Relaxed surfaces of Ag2AlTlS4 (I-4)

Miller indices refer to the conventional cell with roughly a = 5.8 Å, c = 10.8 Å. A slab's termination, or an adsorbate's site, needn't be the most stable one. Unless it was free, the lattice is the bulk crystal's, which may come from another functional.

A (101) slab (6 Ag, 3 Al, 12 S and 3 Tl atoms), relaxed in r2SCAN+rVV10 with the first 10 atoms held:
24
Lattice="5.8108 0 0 -2.9054 6.1842 0 0 0 28.9919" pbc="T T F"
S 1.32 5.294 11.533
Ag 2.905 3.454 12.33
S 1.337 1.606 13.142
Ag 0 5.864 13.612
S -1.32 3.821 14.301
Al 0 2.089 14.894
S 4.473 0.366 15.472
Tl 2.905 4.499 16.177
S 1.32 2.564 16.662
Ag 2.905 0.724 17.459
S 0.938 4.261 7.713
Ag 2.83 5.603 8.117
Ag 2.599 2.859 8.885
S 1.723 0.492 9.219
Al 0.073 4.816 9.674
S -1.295 3.131 10.38
Tl -0.006 1.036 11.06
S -1.581 5.053 18.27
Ag 0.165 3.294 18.821
S 4.607 1.164 19.334
Al 2.923 5.544 20.067
Tl 2.58 1.678 20.723
S 1.536 3.936 20.814
S -1.558 6.037 21.774

A (100) slab (8 Ag, 4 Al, 16 S and 4 Tl atoms), relaxed in r2SCAN+rVV10:
32
Lattice="5.8108 0 0 0 10.9184 0 0 0 25.7912" pbc="T T F"
S 4.537 10.213 7.123
S 2.04 1.548 7.165
Tl 5.764 1.413 8.266
Al 3.014 0.049 8.536
Ag 5.393 8.664 8.751
Ag 2.801 5.297 9.669
S 1.687 9.582 9.761
S 0.874 3.991 9.959
S 4.137 1.311 10.105
S 4.561 6.812 10.106
Ag 0.155 10.897 11.319
Ag 2.68 2.978 11.411
Al 0.006 5.416 11.409
Tl 2.941 8.232 11.561
S 4.377 4.299 12.779
S 1.292 6.711 12.78
S 1.613 1.252 13.011
S 4.34 9.758 13.012
Tl 5.775 2.773 14.23
Ag 0.226 8.437 14.38
Al 2.9 10.876 14.382
Ag 2.75 5.437 14.472
S 4.156 1.353 15.685
S 4.58 6.77 15.686
S 2.031 9.45 15.832
S 1.218 4.123 16.03
Ag 0.104 10.756 16.122
Ag 3.323 3.205 17.04
Al 5.702 5.508 17.255
Tl 2.952 6.872 17.525
S 0.865 7.007 18.626
S 4.18 4.754 18.668

A (101) slab (12 Ag, 6 Al, 24 S and 6 Tl atoms), relaxed in r2SCAN+rVV10 with the first 22 atoms held:
48
Lattice="6.8327 0 0 -1.8909 10.5187 0 0 0 29.7889" pbc="T T F"
S -0.131 1.813 11.533
S 2.34 7.073 11.533
Ag 4.362 1.161 12.33
Ag 0 6.42 12.33
S 3.356 3.366 13.142
S -1.006 8.625 13.142
Ag 0.945 2.766 13.612
Ag 3.416 8.025 13.612
S -0.342 4.829 14.301
S 2.129 10.089 14.301
Al 4.362 4.371 14.894
Al 0 9.63 14.894
S 0.9 1.055 15.472
S 3.371 6.314 15.472
Tl 5.307 0.717 16.177
Tl 0.945 5.976 16.177
S 4.23 2.974 16.662
S -0.131 8.234 16.662
Ag 1.891 2.322 17.459
Ag 4.362 7.581 17.459
S 0.885 4.527 18.272
S 3.356 9.786 18.272
S 5.818 2.624 7.79
S 1.638 7.397 7.864
Ag 6.193 0.345 8.204
Ag -0.427 6.953 8.9
Ag 3.786 1.82 8.958
S 2.103 3.691 9.068
S 4.64 8.741 9.211
Al -0.018 3.205 9.683
Al 2.424 8.336 9.666
S 1.493 10.337 10.327
S 5.802 5.127 10.431
Tl 3.309 4.781 10.968
Tl -0.94 10.083 11.045
Ag 5.236 4.106 18.76
Ag 0.96 9.13 18.766
S 1.572 0.698 19.393
S 3.954 6.118 19.446
Al 1.842 5.594 20.029
Al 6.244 0.316 20.059
S 0.551 7.357 20.519
S 5.376 2.342 20.596
Tl 2.904 2.373 20.732
Ag 2.289 8.697 21.367
S 1.767 4.242 21.806
Tl 5.002 6.924 21.904
S 4.321 9.703 21.972

A (101) slab (12 Ag, 6 Al, 24 S and 6 Tl atoms), relaxed in r2SCAN+rVV10 with the first 22 atoms held:
48
Lattice="6.8327 0 0 -1.8909 10.5187 0 0 0 29.7889" pbc="T T F"
S -0.131 1.813 11.533
S 2.34 7.073 11.533
Ag 4.362 1.161 12.33
Ag 0 6.42 12.33
S 3.356 3.366 13.142
S -1.006 8.625 13.142
Ag 0.945 2.766 13.612
Ag 3.416 8.025 13.612
S -0.342 4.829 14.301
S 2.129 10.089 14.301
Al 4.362 4.371 14.894
Al 0 9.63 14.894
S 0.9 1.055 15.472
S 3.371 6.314 15.472
Tl 5.307 0.717 16.177
Tl 0.945 5.976 16.177
S 4.23 2.974 16.662
S -0.131 8.234 16.662
Ag 1.891 2.322 17.459
Ag 4.362 7.581 17.459
S 0.885 4.527 18.272
S 3.356 9.786 18.272
S 5.811 2.596 7.784
S 1.534 7.709 7.809
Ag 6.179 0.312 8.198
Ag 3.784 1.787 8.941
Ag -0.343 6.87 8.953
S 2.092 3.662 9.065
S 4.656 8.714 9.215
Al -0.027 3.184 9.678
Al 2.427 8.375 9.677
S 5.791 5.091 10.446
S 1.495 10.355 10.385
Tl 3.283 4.773 10.959
Tl -0.957 10.074 11.039
Ag 5.238 4.108 18.762
Ag 0.961 9.125 18.77
S 1.572 0.698 19.389
S 3.958 6.117 19.448
Al 1.846 5.598 20.028
Al 6.246 0.314 20.063
S 0.548 7.353 20.52
S 5.377 2.343 20.594
Tl 2.905 2.37 20.738
Ag 2.298 8.683 21.361
S 1.767 4.243 21.804
Tl 5.006 6.893 21.939
S 4.327 9.694 21.967

A (110) slab (6 Ag, 3 Al, 12 S and 3 Tl atoms), relaxed in r2SCAN+rVV10 with the first 8 atoms held:
24
Lattice="6.8327 0 0 -1.8909 6.5659 0 0 0 24.86" pbc="T T F"
Ag 0 0 11.321
S 0.342 2.533 11.334
Al 2.471 3.283 11.321
S 2.602 5.536 11.309
S 3.477 2.541 13.2
Tl 3.416 0 13.376
Ag -0.945 3.283 13.376
S -0.9 5.804 13.551
S 2.927 5.806 6.813
S 0.076 2.325 7.207
Al 6.501 0.208 7.739
Ag 2.216 3.632 7.736
Ag 1.889 6.447 8.981
S -0.71 5.908 9.125
Tl -0.959 3.382 9.285
S 3.525 2.424 9.519
Al 0.018 0.043 15.438
S 0.194 2.299 15.418
S 2.863 5.736 15.392
Ag 2.664 3.102 15.608
Ag 3.247 0.395 16.919
Tl 5.426 3.436 17.023
S -0.889 5.881 17.312
S 3.386 2.561 17.98

A (112) slab (8 Ag, 4 Al, 16 S and 4 Tl atoms), relaxed in r2SCAN+rVV10 with the first 12 atoms held:
32
Lattice="6.8327 0 0 0 8.2178 0 0 0 27.2632" pbc="T T F"
Ag 1.891 0 11.244
Ag 5.307 2.054 11.244
Al 1.891 4.109 11.244
Tl 5.307 6.163 11.244
S 1.76 4.121 13.497
S 5.262 1.879 13.766
S 5.247 6.339 13.786
S 1.549 8.205 13.778
Al 6.253 0 14.527
Tl 2.836 2.054 14.527
Ag 6.253 4.109 14.527
Ag 2.836 6.163 14.527
S 3.565 6.607 6.805
S 6.611 0.021 7.087
S 3.632 2.085 7.263
Al 4.505 0.053 7.923
Tl 1.375 1.586 8.091
Ag 3.77 4.551 8.051
Ag 1.513 6.596 8.137
S 4.263 0.012 10.198
S 0.887 5.963 10.441
S 0.867 2.244 10.505
S 4.019 4.088 10.523
S 6.104 0.004 16.742
Ag 3.709 7.782 16.83
Ag 0.03 2.34 16.971
S 5.645 4.424 16.998
S 2.568 2.111 17.076
S 2.143 5.923 17.222
Al 3.556 4.064 17.486
Tl 6.373 6.328 18.97
S 2.866 5.335 19.184
